Relaxed structures: amorphous SiO2/HfO2 with an oxide layer of 75% Ra and 25% Ce

Each slab has the added oxide between SiO2 below and HfO2 above. Learned potentials melted, quenched and relaxed it. DFT then relaxed only its middle, for up to 12 steps.

A slab (Ce2Hf24O106Ra6Si24), relaxed in r2SCAN:
162
Lattice="10.5 0 0 0 10.5 0 0 0 30" pbc="T T F"
O 6.974 1.133 5.213
O 1.548 0.157 5.437
O 4.211 0.313 5.393
O 9.504 0.503 5.403
O 8.792 3.213 5.402
Si 8.408 1.641 5.801
O 10.424 8.464 5.93
Si 5.689 0.572 6.063
Si 2.854 0.858 6.109
O 9.564 5.928 6.051
Si 0.152 10.073 6.096
O 3.076 2.492 6.184
Si 8.686 4.574 6.348
O 7.142 5.053 6.329
O 6.045 9.573 6.557
Si 9.586 7.378 6.828
O 4.683 4.481 6.946
O 8.088 7.968 6.927
O 5.433 1.809 7.1
Si 4.251 2.934 7.245
O 8.391 1.663 7.436
Si 5.97 5.375 7.393
O 5.741 6.997 7.472
Si 6.633 8.383 7.47
O 2.651 0.529 7.719
O 0.215 10.229 7.732
O 0.504 2.255 7.774
O 9.149 4.119 7.841
Si 9.465 2.589 8.238
Si 1.196 0.878 8.353
O 10.138 7.206 8.361
O 3.826 2.789 8.785
O 6.43 4.784 8.829
O 6.766 9.087 8.912
O 4.356 10.194 9.553
O 9.382 2.172 9.79
O 1.677 0.779 9.882
Si 10.254 7.097 9.981
Si 5.707 9.444 10.103
Si 3.944 2.954 10.395
Si 6.001 4.918 10.371
O 1.123 7.955 10.358
Si 3.135 0.285 10.462
O 0.053 5.556 10.498
O 4.681 5.829 10.589
O 5.467 3.41 10.749
O 8.982 7.628 10.817
O 5.1 8.184 10.839
O 2.816 3.847 11.099
O 3.842 1.535 11.181
O 6.548 10.277 11.207
Si 9.541 1.979 11.375
O 7.163 5.312 11.38
O 2.708 9.784 11.648
Si 1.826 8.419 11.725
O 10.403 0.686 11.846
Si 4.538 6.952 11.769
O 8.081 1.716 12.036
O 10.142 3.329 11.997
Si 10.478 4.935 11.999
O 2.985 7.374 12.211
Si 7.325 0.329 12.513
Si 2.742 4.174 12.74
Ce 7.846 7.06 12.652
O 1.35 5.052 12.843
O 0.631 8.766 12.797
O 9.389 5.663 12.929
O 8.526 9.693 12.917
O 5.624 7.061 12.981
O 3.987 5.113 13.144
Si 10.182 10.1 13.054
Ra 6.242 3.597 13.421
O 2.639 2.862 13.653
O 6.437 0.727 13.754
O 10.406 0.172 14.501
Ra 3.844 0.69 14.556
O 7.75 6.622 14.935
Ra 0.258 2.831 15.164
Ra 3.728 7.019 15.159
O 8.126 3.947 15.285
O 5.515 8.984 15.726
O 5.147 3.188 15.88
Si 8.154 5.454 16
Ra 8.282 9.68 16.088
O 1.88 4.689 16.43
O 9.622 5.786 16.65
O 8.694 1.789 16.846
O 3.061 9.755 16.8
Hf 7.013 2.956 16.87
O 2.49 2.019 16.996
Hf 3.63 3.717 17.082
O 7.158 5.057 17.233
O 6.114 0.951 17.352
O 4.167 5.695 17.39
Hf 5.185 9.576 17.499
Hf 0.646 5.34 17.84
Hf 2.234 0.397 18.124
O 0.184 0.305 18.327
O 1.544 7.129 18.29
O 0.062 3.409 18.483
O 6.867 8.855 18.459
O 4.664 3.025 18.674
Hf 9.312 1.741 18.821
O 7.445 2.885 18.828
O 4.243 8.273 18.812
O 4.151 0.404 19.041
Hf 3.467 6.46 19.058
O 2.369 4.615 19.224
Hf 6.027 1.445 19.455
O 7.965 0.482 19.685
O 10.458 5.69 19.907
O 2.079 9.865 20.006
Ra 7.418 5.316 20.09
Ce 0.645 8.201 20.101
O 4.696 5.485 20.266
Hf 7.322 9.156 20.417
Hf 3.964 3.698 20.477
Hf 0.598 3.853 20.478
Hf 4.053 9.335 20.535
O 9.573 2.613 20.782
O 9.072 8.056 20.798
O 5.757 10.452 20.832
O 2.549 7.528 20.892
O 2.231 2.699 20.971
O 5.649 2.696 20.992
O 5.779 7.937 20.984
O 0.524 3.868 22.613
O 4.016 3.868 22.61
O 7.527 3.866 22.613
O 0.523 9.116 22.606
O 4.02 9.115 22.605
O 7.528 9.116 22.607
O 0.521 1.339 22.807
O 4.018 1.339 22.805
O 7.524 1.338 22.802
O 0.519 6.587 22.806
O 4.022 6.588 22.805
O 7.52 6.586 22.801
Hf 2.27 2.455 23.096
Hf 5.771 2.452 23.089
Hf 9.273 2.456 23.094
Hf 2.27 7.702 23.087
Hf 5.772 7.702 23.09
Hf 9.271 7.704 23.088
Hf 0.52 5.117 24.199
Hf 4.019 5.116 24.197
Hf 7.521 5.119 24.196
Hf 0.521 10.364 24.193
Hf 4.02 10.363 24.192
Hf 7.523 10.367 24.192
O 2.27 1.01 24.622
O 5.771 1.012 24.614
O 9.27 1.014 24.621
O 2.272 3.82 24.573
O 5.768 3.821 24.561
O 9.276 3.822 24.571
O 2.269 6.264 24.62
O 5.772 6.264 24.623
O 9.267 6.265 24.619
O 2.273 9.067 24.562
O 5.772 9.07 24.56
O 9.274 9.07 24.563

A slab (Ce2Hf24O106Ra6Si24), relaxed in r2SCAN:
162
Lattice="10.5 0 0 0 10.5 0 0 0 30" pbc="T T F"
O 3.003 5.303 5.231
O 2.218 7.992 5.265
O 0.328 6.162 5.464
O 0.389 10.054 5.501
O 3.007 0.001 5.794
O 3.948 2.685 5.785
Si 1.937 6.441 5.769
O 8.006 0.011 5.922
O 5.602 4.932 6.011
O 9.13 8.247 5.99
Si 1.809 9.397 6.027
Si 4.059 4.326 6.077
O 8.254 5.712 6.229
Si 9.542 6.713 6.342
Si 9.46 9.825 6.285
Si 3.913 1.186 6.504
O 5.473 0.71 6.66
Si 6.841 5.403 7.009
Si 6.946 0.243 7.166
O 2.064 6.485 7.395
O 3.537 4.511 7.558
O 1.465 8.93 7.59
O 6.519 6.773 7.832
O 9.767 10.467 7.775
O 3.166 1.264 7.949
O 10.076 6.903 7.869
O 6.835 9.361 8.036
O 7.665 1.368 8.117
O 7.048 4.171 8.064
Si 1.074 7.456 8.23
Si 9.141 1.09 8.791
Si 6.793 7.977 8.891
O 10.055 2.446 9.027
Si 3.38 4.157 9.091
O 2.003 3.36 9.316
Si 2.908 0.551 9.384
O 4.775 3.384 9.383
O 3.773 9.645 9.362
Si 6.318 3.834 9.471
O 1.184 7.545 9.803
O 8.1 7.692 9.835
O 1.444 0.155 9.909
Si 0.551 3.276 10.033
O 3.352 5.501 9.994
O 5.662 8.036 10.032
O 8.864 0.38 10.221
O 0.055 4.838 10.302
O 6.365 5.213 10.329
O 6.996 2.682 10.406
O 3.595 1.421 10.577
Si 4.487 8.931 10.609
O 3.471 7.867 11.308
Si 3.324 6.24 11.408
Ce 1.139 9.027 11.387
O 0.728 2.659 11.51
Si 8.251 7.632 11.457
Si 0.246 5.684 11.682
Si 8.741 0.173 11.815
O 9.777 7.027 11.753
O 4.842 9.998 11.765
Si 6.22 5.427 11.926
Si 4.072 0.938 12.044
Si 6.739 2.503 12.002
O 1.8 6.19 12.015
O 8.121 9.153 12.026
O 7.185 6.69 12.249
O 4.633 5.729 12.278
O 10.204 0.079 12.442
O 7.831 1.382 12.488
O 5.273 1.978 12.489
O 6.761 4.032 12.616
O 10.471 4.689 12.931
Si 0.948 3.313 13.027
O 2.904 0.887 13.118
O 1.533 8.957 13.328
O 2.436 3.783 13.369
O 0.333 2.253 14.072
Hf 1.018 0.338 14.193
Ce 4.198 2.931 14.869
Ra 1.906 6.094 15.203
O 10.139 10.14 15.444
O 6.156 3.761 15.53
O 4.789 1.075 15.666
O 2.05 0.39 15.88
Ra 8.582 2.526 15.992
O 10.22 4.626 16.128
O 3.01 3.704 16.209
O 4.612 6.255 16.237
O 7.693 6.512 16.302
O 2.805 8.487 16.576
Ra 7.825 9.192 16.804
Hf 6.266 5.231 16.892
O 10.475 7.596 16.87
Hf 0.868 9.396 16.997
Hf 3.769 10.498 16.976
Hf 9.394 5.852 17.289
O 5.223 9.244 17.552
Hf 4.224 7.465 17.72
O 7.869 4.581 18.081
O 7.171 1.212 18.184
O 10.094 10.248 18.336
O 2.207 10.053 18.444
O 3.91 1.291 18.608
O 5.303 3.867 18.558
O 5.939 6.559 18.603
O 2.927 6.3 18.704
Ra 2.473 3.768 18.764
O 10.391 5.296 18.967
Hf 5.81 1.925 19.295
O 9.126 8.009 19.682
Hf 6.416 5.008 19.996
O 3.895 8.554 19.996
Hf 3.167 10.424 20.15
Hf 10.233 9.665 20.228
Ra 9.328 2.754 20.344
Ra 6.617 8.696 20.447
O 6.835 3.128 20.468
Hf 10.136 6.487 20.509
O 1.122 8.046 20.505
Hf 2.886 6.912 20.606
O 5.002 0.532 20.818
O 8.298 5.569 20.948
O 8.653 0.088 20.984
O 1.351 0.334 20.963
O 4.77 5.699 20.976
O 1.442 5.515 21.073
O 3.129 1.729 22.701
O 6.626 1.73 22.697
O 10.127 1.732 22.698
O 3.13 6.977 22.684
O 6.633 6.981 22.683
O 10.136 6.978 22.681
O 3.133 4.448 22.884
O 10.131 4.45 22.881
O 6.631 4.451 22.876
O 3.131 9.702 22.888
O 6.63 9.704 22.892
O 10.132 9.704 22.886
Hf 1.381 0.318 23.18
Hf 4.88 0.319 23.184
Hf 8.382 0.319 23.181
Hf 1.383 5.565 23.164
Hf 4.881 5.567 23.163
Hf 8.382 5.568 23.162
Hf 3.131 2.983 24.282
Hf 6.63 2.986 24.277
Hf 10.129 2.984 24.28
Hf 3.131 8.226 24.272
Hf 6.632 8.228 24.273
Hf 10.133 8.227 24.269
O 1.381 6.929 24.64
O 4.884 6.934 24.635
O 8.384 6.935 24.635
O 1.377 1.684 24.654
O 4.882 1.688 24.657
O 8.379 1.69 24.653
O 1.381 4.127 24.698
O 4.882 4.132 24.698
O 8.378 4.133 24.696
O 1.381 9.371 24.701
O 4.878 9.375 24.707
O 8.384 9.376 24.702

A slab (Ce2Hf24O106Ra6Si24), relaxed in r2SCAN:
162
Lattice="10.5 0 0 0 10.5 0 0 0 30" pbc="T T F"
O 5.545 3.432 5.33
O 0.218 3.483 5.325
O 7.656 1.917 5.399
O 2.867 2.865 5.363
O 0.972 0.906 5.462
O 0.403 8.743 5.519
O 8.999 10.304 5.518
O 10.279 6.094 5.636
O 8.203 4.44 5.734
Si 1.363 2.436 5.852
Si 7.058 3.302 5.947
O 2.228 7.192 6.048
Si 0.024 10.211 6.04
Si 9.795 4.607 6.085
Si 4.264 2.882 6.209
Si 7.805 0.562 6.263
Si 0.621 7.326 6.259
O 6.435 10.212 6.259
O 4.045 9.175 6.508
O 4.459 1.349 6.738
Si 5.028 10.358 7.042
Si 3.308 7.849 7.057
O 4.31 6.599 7.347
O 1.403 2.57 7.473
O 6.815 3.069 7.517
O 4.238 3.925 7.467
O 10.083 4.404 7.697
O 0.079 10.281 7.677
O 8.265 0.832 7.808
O 0.199 7.421 7.843
O 2.075 5.135 7.878
Si 3.682 5.298 8.1
Si 1.043 3.939 8.273
O 2.537 8.238 8.446
O 5.268 10.115 8.621
Si 9.358 0.05 8.729
Si 6.602 3.3 9.086
Si 1.134 7.758 9.141
O 8.643 9.11 9.073
O 5.231 2.491 9.44
O 6.543 4.902 9.425
O 3.848 5.652 9.683
O 1.06 3.491 9.802
O 9.892 0.617 10.15
O 0.814 8.997 10.123
O 7.667 2.699 10.174
O 1.074 6.489 10.171
Si 5.248 9.645 10.156
O 4.441 8.27 10.258
O 7.838 6.994 10.451
Si 8.066 8.588 10.495
Si 6.884 5.74 10.793
Si 4.158 6.791 10.831
O 6.706 9.389 10.794
Si 4.743 1.978 10.884
O 4.648 0.374 11.017
O 3.246 2.485 11.13
Si 10.446 9.898 11.134
Si 1.835 3.237 11.176
O 5.53 6.266 11.51
O 9.143 9.04 11.635
Si 1.512 6.164 11.739
Si 7.374 3.069 11.765
O 2.154 4.646 11.84
O 7.572 4.713 11.839
O 2.941 6.985 11.886
O 5.756 2.659 11.981
O 0.863 2.413 12.148
O 0.808 10.351 12.393
O 0.38 6.2 12.841
O 8.302 2.485 12.874
Si 1.054 1.206 13.299
Ce 10.048 4.011 13.747
O 2.499 1.223 13.984
O 10.352 1.505 14.296
Ce 3.731 3.376 14.325
Ra 7.826 0.334 14.631
O 1.484 3.933 14.614
O 4.699 5.027 14.838
O 5.115 2.027 15.071
O 6.04 9.135 15.264
O 9.254 4.375 15.477
Ra 3.952 10.167 15.902
Ra 1.896 6.058 16.289
Ra 6.066 6.924 16.296
Ra 0.767 2.139 16.701
Ra 6.321 3.406 16.852
O 8.79 0.935 17.073
O 3.354 3.987 17.078
O 3.676 7.773 17.075
O 4.929 5.871 18.841
O 7.627 5.954 18.821
O 7.562 9.263 18.808
O 2.378 6.018 18.861
O 2.337 9.656 18.87
Hf 8.74 0.658 18.996
O 2.342 2.289 18.955
O 4.903 2.388 18.951
O 7.653 2.613 18.958
O 10.137 2.648 18.985
O 10.132 5.99 18.967
O 10.055 9.41 18.965
O 4.836 9.608 18.965
Hf 3.518 4.204 19.066
Hf 3.546 7.817 19.099
Hf 8.802 7.71 19.395
Hf 3.547 0.725 19.524
Hf 8.841 4.275 19.461
Hf 6.235 9.433 20.428
O 7.301 0.684 20.512
Hf 0.961 2.451 20.518
Hf 6.24 2.485 20.506
Hf 1.032 6.01 20.462
Hf 6.154 5.952 20.455
Hf 0.931 9.521 20.46
O 2.07 4.221 20.575
O 2.076 7.79 20.595
O 10.073 0.756 20.83
O 7.369 4.287 20.825
O 4.828 7.702 20.818
O 7.364 7.669 20.781
O 2.117 0.704 20.927
O 4.829 4.21 20.875
O 4.867 0.746 21.018
O 10.097 4.263 21
O 10.08 7.727 20.963
O 0.732 2.483 22.611
O 5.981 2.482 22.609
O 0.734 5.984 22.612
O 5.984 5.984 22.611
O 0.733 9.482 22.61
O 5.983 9.482 22.611
O 3.454 2.481 22.805
O 8.705 2.48 22.805
O 3.454 5.979 22.806
O 8.705 5.979 22.806
O 3.455 9.478 22.806
O 8.704 9.48 22.806
Hf 4.568 0.73 23.093
Hf 9.818 0.73 23.093
Hf 4.568 4.229 23.094
Hf 9.82 4.229 23.094
Hf 4.569 7.729 23.096
Hf 9.819 7.731 23.095
Hf 1.982 2.478 24.194
Hf 7.232 2.478 24.195
Hf 1.983 5.978 24.197
Hf 7.233 5.978 24.196
Hf 1.983 9.477 24.196
Hf 7.233 9.478 24.195
O 0.687 0.732 24.568
O 3.128 0.728 24.617
O 5.936 0.733 24.567
O 8.378 0.728 24.617
O 0.686 4.232 24.569
O 3.129 4.228 24.62
O 5.937 4.232 24.566
O 8.379 4.228 24.619
O 0.686 7.734 24.57
O 3.127 7.726 24.619
O 5.936 7.732 24.57
O 8.377 7.728 24.618

A slab (Ce2Hf24O106Ra6Si24), relaxed in r2SCAN:
162
Lattice="10.5 0 0 0 10.5 0 0 0 30" pbc="T T F"
O 1.528 5.65 5.312
O 10.086 7.745 5.411
O 2.357 2.89 5.513
O 7.409 8.107 5.5
O 4.692 8.739 5.453
O 2.846 0.21 5.561
O 0.362 1.265 5.587
O 3.949 4.829 5.937
O 2.122 8.178 5.932
Si 0.961 7.053 5.993
O 8.904 10.155 5.981
Si 1.901 1.433 6.075
Si 2.369 4.428 6.067
Si 8.849 8.543 6.133
O 8.444 2.309 6.213
O 6.804 4.389 6.226
Si 3.306 9.261 6.159
Si 5.981 8.136 6.263
Si 9.491 1.085 6.433
Si 5.364 5.053 6.707
O 5.612 6.641 6.746
Si 8.04 3.655 7.036
O 9.398 4.539 7.288
O 1.598 4.3 7.522
O 0.579 6.617 7.511
O 6.166 9.104 7.571
O 1.927 1.31 7.708
O 8.875 8.168 7.707
O 3.611 9.394 7.759
O 9.86 1.13 8.02
Si 0.256 5.11 8.026
O 5.057 4.369 8.137
O 7.438 3.297 8.513
Si 4.966 9.235 8.65
Si 0.757 1.27 8.824
Si 6.224 4.086 9.214
Si 8.738 8.573 9.248
O 6.728 5.588 9.462
O 5.399 0.014 9.606
O 10.481 5.218 9.628
O 8.661 10.154 9.584
O 0.895 10.397 9.687
O 0.938 2.506 9.841
O 4.589 8.089 9.826
O 9.945 7.768 9.945
O 7.388 8.006 9.949
O 5.819 3.303 10.515
Si 7.135 6.563 10.636
Si 9.974 6.337 10.709
Si 8.826 0.344 11.045
Si 5.743 0.178 11.189
O 9.491 1.826 11.328
O 8.485 5.976 11.29
Si 0.904 10.003 11.268
Si 0.598 2.255 11.417
O 2.412 5.828 11.442
O 1.765 8.678 11.413
Si 4.808 7.909 11.463
O 7.318 0.464 11.592
O 5.955 6.759 11.717
O 3.588 3.479 11.775
O 9.852 9.838 11.826
O 4.968 1.353 11.942
O 1.384 0.92 11.973
Si 5.125 2.993 11.955
O 5.398 9.322 11.985
O 0.266 6.572 12.069
O 1.008 3.583 12.248
Si 1.846 7.243 12.229
Si 2.453 4.459 12.302
O 3.665 7.526 12.557
O 5.962 3.5 13.186
O 1.566 7.513 13.819
O 2.648 4.861 13.859
Ra 7.406 1.385 14.38
Ce 0.344 5.246 14.824
Hf 3.337 6.886 14.751
O 9.151 3.222 15.09
Ra 7.075 5.221 15.152
O 9.791 0.401 15.665
O 3.826 8.529 15.79
O 1.899 6.26 15.939
O 4.645 6.049 16.002
O 6.13 2.957 16.091
O 9.634 6.148 16.167
O 0.694 3.916 16.42
Ra 1.166 9.126 16.389
Hf 10.047 2.095 16.548
Ra 3.435 3.68 16.533
O 1.705 1.429 16.985
O 6.589 7.165 17.538
Hf 4.583 7.68 17.485
O 8.393 1.628 17.679
Hf 6.653 2.589 17.89
O 5.693 0.826 18.041
O 2.765 7.569 18.216
O 8.06 4.317 18.308
Ce 10.338 5.122 18.253
Ra 7.845 9.484 18.464
O 5.441 4.222 18.559
O 1.869 4.846 18.632
O 0.146 2.683 18.76
Hf 1.729 1.566 18.895
O 8.888 6.773 18.942
O 4.971 9.073 19.04
O 1.079 10.208 19.036
Hf 6.89 5.871 19.068
O 3.573 2.215 19.502
O 4.823 6.51 19.467
Hf 2.665 6.279 19.787
Hf 4.91 0.554 19.896
O 0.804 7.196 19.922
O 6.158 2.157 20.196
Hf 4.906 3.748 20.432
O 7.141 7.417 20.526
Ra 8.764 2.65 20.561
Hf 1.523 9.015 20.58
Hf 9.309 7.123 20.851
Hf 5.208 8.085 20.85
O 3.154 10.347 20.922
O 3.275 4.769 21.04
O 6.573 4.783 20.96
O 9.894 5.187 20.956
O 6.278 9.959 21.001
O 3.159 7.808 21.067
O 10.051 9.134 21.078
O 1.382 1.129 22.662
O 4.883 1.128 22.663
O 8.385 1.13 22.663
O 1.385 6.377 22.661
O 4.884 6.378 22.658
O 8.383 6.38 22.661
O 1.388 3.852 22.857
O 4.886 3.851 22.858
O 8.385 3.853 22.856
O 1.39 9.102 22.859
O 4.886 9.101 22.859
O 8.386 9.103 22.858
Hf 3.136 4.966 23.145
Hf 6.636 4.966 23.144
Hf 10.136 4.966 23.143
Hf 3.138 10.216 23.148
Hf 6.636 10.217 23.148
Hf 10.138 10.216 23.146
Hf 1.386 2.38 24.246
Hf 4.886 2.381 24.248
Hf 8.386 2.381 24.246
Hf 1.387 7.63 24.245
Hf 4.886 7.628 24.245
Hf 8.385 7.63 24.245
O 3.134 1.088 24.618
O 6.636 1.088 24.618
O 10.136 1.084 24.618
O 3.138 6.337 24.615
O 6.634 6.337 24.615
O 10.135 6.334 24.616
O 3.136 3.529 24.675
O 6.637 3.528 24.672
O 10.136 3.526 24.669
O 3.137 8.778 24.677
O 6.636 8.777 24.674
O 10.137 8.774 24.669

A slab (Ce2Hf24O106Ra6Si24), relaxed in r2SCAN:
162
Lattice="10.5 0 0 0 10.5 0 0 0 30" pbc="T T F"
O 2.196 9.582 5.217
O 3.457 1.497 5.356
O 4.907 9.695 5.376
O 2.229 6.995 5.502
O 3.56 4.339 5.599
O 10.252 8.343 5.733
Si 3.481 10.419 5.787
Si 1.383 8.343 5.936
O 7.583 8.795 5.987
Si 3.714 2.834 6.286
Si 2.72 5.62 6.266
O 10.402 2.577 6.497
Si 6.082 9.27 6.452
O 9.355 0.16 6.572
O 1.267 4.969 6.587
Si 9.071 9.065 6.643
O 5.261 2.635 6.807
O 6.335 0.138 7.268
Si 0.986 3.529 7.261
O 5.471 8.047 7.316
Si 9.438 1.567 7.353
O 2.467 2.821 7.383
O 3.37 10.364 7.428
O 7.912 2.169 7.506
O 3.667 6.087 7.513
O 1.453 8.596 7.542
Si 6.341 1.71 7.623
O 9.073 8.654 8.232
Si 4.519 7.212 8.325
Si 2.511 9.425 8.446
O 0.241 3.894 8.634
O 10.253 1.353 8.747
O 9.43 6.233 8.973
O 3.45 8.221 9.036
O 6.147 2.045 9.172
Si 8.836 7.66 9.447
O 5.068 6.296 9.511
O 1.689 10.181 9.599
Si 10.233 4.968 9.746
O 7.242 7.484 9.773
Si 0.667 0.893 9.988
O 3.963 1.541 10.262
O 1.503 2.186 10.421
Si 5.555 1.36 10.482
Si 6.197 6.511 10.612
O 6.111 10.359 10.615
O 9.2 4.293 10.794
O 0.968 5.404 10.769
O 9.317 8.415 10.762
O 6.805 5.093 11.007
Si 2.909 2.296 11.201
O 10.479 0.386 11.371
O 3.05 3.875 11.518
O 5.879 2.275 11.8
Ce 7.297 9.051 11.839
Si 8.181 4.953 11.894
O 5.866 7.39 11.918
O 8.208 1.293 12.109
Si 1.778 4.746 12.085
Ra 0.785 8.04 12.475
O 2.949 1.442 12.565
Si 9.553 0.589 12.687
O 8.552 6.296 12.66
Si 7.146 2.331 12.787
O 0.824 3.655 12.904
O 7.799 3.782 12.984
O 2.19 5.871 13.117
O 9.112 9.675 13.296
O 6.123 9.84 13.432
O 10.194 1.481 13.87
Si 2.886 1.01 14.102
Si 0.57 2.789 14.25
O 2.135 10.101 14.177
O 6.741 1.811 14.262
Si 5.922 0.423 14.581
O 4.372 0.966 14.787
O 2.015 2.211 14.854
Ra 6.641 6.351 14.937
O 0.788 7.824 15.222
O 4.391 8.309 15.328
O 10.417 3.664 15.418
Hf 2.487 8.703 15.665
Ra 1.778 5.473 15.825
O 6.527 10.398 15.986
O 7.528 4.334 16.289
Ra 9.408 9.898 16.464
O 2.95 10.081 16.953
Hf 9.184 3.898 17.11
O 9.191 1.831 17.205
O 2.803 7.336 17.296
Ce 4.991 9.277 17.261
Ra 6.253 2.258 17.538
O 6.063 7.4 17.53
O 9.798 5.798 17.64
Ra 2.517 1.823 18.203
O 4.379 3.611 18.707
O 0.407 0.339 18.809
O 0.37 3.23 18.89
O 8.167 3.365 18.928
O 0.777 8.298 19.042
O 7.869 0.254 19.12
O 4.898 0.366 19.06
O 4.33 8.461 19.232
Hf 9.457 1.602 19.318
Hf 9.86 6.853 19.331
Hf 2.604 7.268 19.264
O 8.028 7.838 19.292
Hf 5.987 7.167 19.502
O 1.306 5.81 19.663
O 4.13 6.123 20.002
O 6.489 5.424 20.208
Hf 4.511 4.212 20.5
O 2.511 0.432 20.58
Hf 0.751 4.161 20.61
Hf 8.098 9.458 20.619
Hf 0.832 9.773 20.555
Hf 4.174 9.905 20.644
Hf 7.87 4.133 20.723
O 9.469 5.434 20.659
O 9.622 0.311 20.993
O 2.631 3.431 21.029
O 6.158 8.619 21.039
O 9.6 2.915 21.146
O 9.743 8.274 21.117
O 2.579 8.414 21.064
O 6.139 3.038 21.155
O 0.885 4.307 22.787
O 4.385 4.305 22.789
O 7.887 4.307 22.788
O 0.885 9.555 22.77
O 4.382 9.554 22.769
O 7.884 9.555 22.771
O 0.887 1.784 22.978
O 4.389 1.781 22.978
O 7.888 1.783 22.98
O 0.885 7.028 22.97
O 4.387 7.029 22.972
O 7.886 7.028 22.971
Hf 2.638 2.898 23.274
Hf 6.138 2.897 23.275
Hf 9.637 2.899 23.274
Hf 2.636 8.146 23.254
Hf 6.137 8.146 23.254
Hf 9.637 8.144 23.254
Hf 0.887 0.309 24.357
Hf 4.388 0.307 24.357
Hf 7.888 0.309 24.358
Hf 0.886 5.565 24.367
Hf 4.386 5.566 24.368
Hf 7.886 5.565 24.368
O 2.634 4.273 24.743
O 6.136 4.274 24.742
O 9.635 4.273 24.743
O 2.638 9.52 24.722
O 6.135 9.52 24.721
O 9.639 9.518 24.722
O 2.638 1.459 24.794
O 6.139 1.458 24.796
O 9.637 1.457 24.796
O 2.635 6.715 24.787
O 6.136 6.715 24.789
O 9.636 6.714 24.789

A slab (Ce2Hf24O106Ra6Si24), relaxed in r2SCAN:
162
Lattice="10.5 0 0 0 10.5 0 0 0 30" pbc="T T F"
O 2.8 1.732 5.268
O 3.78 4.45 5.361
O 2.109 9.531 5.5
O 5.702 6.305 5.616
O 2.849 6.98 5.693
Si 4.111 5.93 6.012
Si 3.501 2.99 6.05
O 8.087 7.658 6.086
Si 2.239 0.499 6.199
Si 1.842 8.138 6.342
O 0.204 7.961 6.399
O 4.866 2.257 6.54
O 8.111 5.045 6.489
Si 7.133 6.383 6.488
O 0.777 1.049 6.625
O 9.102 10.183 6.604
O 8.94 2.442 6.913
Si 9.228 8.556 6.856
Si 9.775 1.052 7.213
O 2.535 3.349 7.315
O 3.264 0.193 7.48
Si 8.142 3.76 7.514
O 4.159 5.885 7.636
O 6.579 3.515 7.792
O 2.259 8.384 7.911
Si 5.511 2.351 8.015
O 6.653 6.576 8.03
O 4.837 8.443 8.044
O 8.918 8.432 8.446
Si 3.508 9.333 8.374
Si 5.133 6.892 8.479
O 6.283 1.079 8.66
O 9.939 0.973 8.833
Si 2.794 3.078 8.884
O 8.663 4.085 9.025
O 4.367 2.756 9.083
O 1.843 1.887 9.441
O 2.328 4.504 9.538
O 2.9 9.56 9.907
Si 0.523 1.167 9.986
O 10.426 5.721 9.952
O 5.153 6.423 10.01
Si 9.053 8.986 9.989
Si 6.574 0.428 10.142
O 0.226 9.249 10.106
O 8.119 10.318 10.168
Si 9.18 4.768 10.38
Si 1.497 5.61 10.397
O 2.019 7.141 10.373
O 5.501 9.854 10.496
Si 1.702 8.711 10.664
O 7.8 5.493 10.828
Si 6.226 5.814 11.057
O 6.533 1.746 11.197
O 8.64 8.012 11.221
O 0.237 1.117 11.474
O 9.827 3.786 11.546
O 5.593 4.42 11.612
O 1.594 5.047 11.894
Si 5.957 2.899 12.217
O 6.275 6.973 12.206
O 1.803 9.1 12.228
Si 0.611 3.979 12.629
Si 7.689 7.89 12.609
O 4.553 2.416 12.884
Ra 4.646 10.046 12.917
O 7.234 9.325 13.082
O 1.558 2.845 13.25
Ra 8.892 0.923 13.339
O 7.113 3.207 13.291
O 8.26 6.842 13.701
O 1.158 7.132 13.707
Si 1.44 8.726 13.831
O 10.452 4.754 13.914
Ce 6.682 5.299 14.178
Hf 3.334 3.141 14.388
O 0.243 9.592 14.463
Si 1.012 5.809 14.626
O 2.852 8.944 14.601
O 2.454 5.041 14.792
O 5.017 4.059 15.222
O 3.164 1.525 15.44
O 5.854 6.906 15.447
O 9.284 1.1 15.902
O 7.581 5 16.04
O 0.423 6.212 16.036
Ce 3.763 7.281 16.137
O 8.328 8.87 16.407
Hf 10.033 9.957 16.522
Hf 2.746 0.021 16.788
Ra 9.83 3.543 16.78
Hf 7.694 7.052 16.822
O 4.335 9.163 16.79
O 1.391 8.906 16.93
Hf 5.926 3.952 17.225
O 1.06 0.986 17.53
O 6.449 2.188 17.55
O 2.826 6.802 17.837
O 9.173 6.747 18.045
Hf 0.722 6.964 17.953
O 4.276 4.442 18.192
Ra 6.473 10.133 18.248
O 6.445 7.298 18.305
O 3.632 0.523 18.477
O 0.736 5.063 18.539
O 7.199 4.683 18.616
O 9.862 9.913 18.634
O 9.988 2.728 19.418
Hf 0.472 1.033 19.482
O 0.864 7.849 19.755
Hf 7.303 6.191 19.925
O 2.119 2.845 20.069
Hf 3.749 4.37 20.094
Ra 3.575 8.05 20.182
Hf 3.68 1.237 20.32
Ra 7.452 2.511 20.277
Hf 0.409 4.324 20.298
O 8.159 7.958 20.339
O 4.855 2.806 20.359
Hf 9.818 8.864 20.453
O 5.397 5.681 20.724
O 5.261 0.142 20.789
O 1.874 0.209 20.751
O 9.322 0.331 20.818
O 9.016 5.227 20.757
O 2.092 5.42 20.857
O 0.186 4.06 22.483
O 3.687 4.059 22.479
O 7.186 4.058 22.481
O 0.185 9.31 22.479
O 3.687 9.308 22.48
O 7.186 9.309 22.481
O 0.186 1.337 22.677
O 3.687 1.335 22.675
O 7.187 1.336 22.677
O 0.188 6.588 22.673
O 3.687 6.586 22.677
O 7.188 6.585 22.677
Hf 1.936 0.224 22.962
Hf 5.437 0.223 22.964
Hf 8.935 0.224 22.964
Hf 1.936 5.474 22.965
Hf 5.437 5.473 22.965
Hf 8.937 5.473 22.964
Hf 0.187 2.809 24.065
Hf 3.687 2.809 24.063
Hf 7.187 2.81 24.065
Hf 0.187 8.058 24.063
Hf 3.687 8.059 24.064
Hf 7.188 8.058 24.064
O 1.94 4.104 24.437
O 5.433 4.104 24.438
O 8.933 4.105 24.439
O 1.935 9.354 24.435
O 5.436 9.353 24.437
O 8.935 9.354 24.437
O 1.936 1.663 24.487
O 5.436 1.663 24.489
O 8.937 1.665 24.489
O 1.936 6.913 24.489
O 5.437 6.913 24.489
O 8.939 6.913 24.489
